Relaxed crystal structures

CaCo2O4 (I41/a), relaxed in r2SCAN+U:
{"group": "I4_1/a", "origin": 2, "cell": {"a": 5.696, "c": 9.538}, "sites": [["Ca", "4a", 0, 0.25, 0.125], ["Co", "8d", 0, 0, 0.5], ["O", "16f", 0.1335, 0.0246, 0.3217]]}

Ca2Co2O5 (Pbcm), relaxed in r2SCAN+U:
{"group": "Pbcm", "cell": {"a": 5.236, "b": 10.939, "c": 14.938}, "sites": [["Ca", "8e", 0.0074, 0.2394, 0.108], ["Ca", "8e", 0.4901, 0.0103, 0.1081], ["Co", "4a", 0, 0, 0], ["Co", "4c", 0.5002, 0.25, 0], ["Co", "4d", 0.0447, 0.4704, 0.25], ["Co", "4d", 0.454, 0.7798, 0.25], ["O", "4d", 0.0848, 0.8053, 0.25], ["O", "4d", 0.4135, 0.4445, 0.25], ["O", "8e", 0.0203, 0.0303, 0.1398], ["O", "8e", 0.2475, 0.626, 0.5109], ["O", "8e", 0.2523, 0.1239, 0.5155], ["O", "8e", 0.4873, 0.2195, 0.1396]]}

Ca3Co2O7 (Cmc21), relaxed in r2SCAN+U:
{"group": "Cmc2_1", "cell": {"a": 19.208, "b": 5.178, "c": 5.248}, "sites": [["Ca", "4a", 0, 0.2445, 0], ["Ca", "8b", 0.186, 0.2469, 0.0775], ["Co", "8b", 0.0972, 0.2497, 0.5409], ["O", "4a", 0, 0.314, 0.5539], ["O", "8b", 0.0847, 0.0418, 0.2435], ["O", "8b", 0.1088, 0.4602, 0.8371], ["O", "8b", 0.1946, 0.2105, 0.5423]]}

Ca4CoO6 (R-3c), relaxed in r2SCAN+U:
{"group": "R-3c", "cell": {"a": 9.114, "c": 11.065}, "sites": [["Ca", "6a", 0, 0, 0.25], ["Ca", "18e", 0.369, 0, 0.25], ["Co", "6b", 0, 0, 0], ["O", "36f", 0.0293, 0.1846, 0.4003]]}
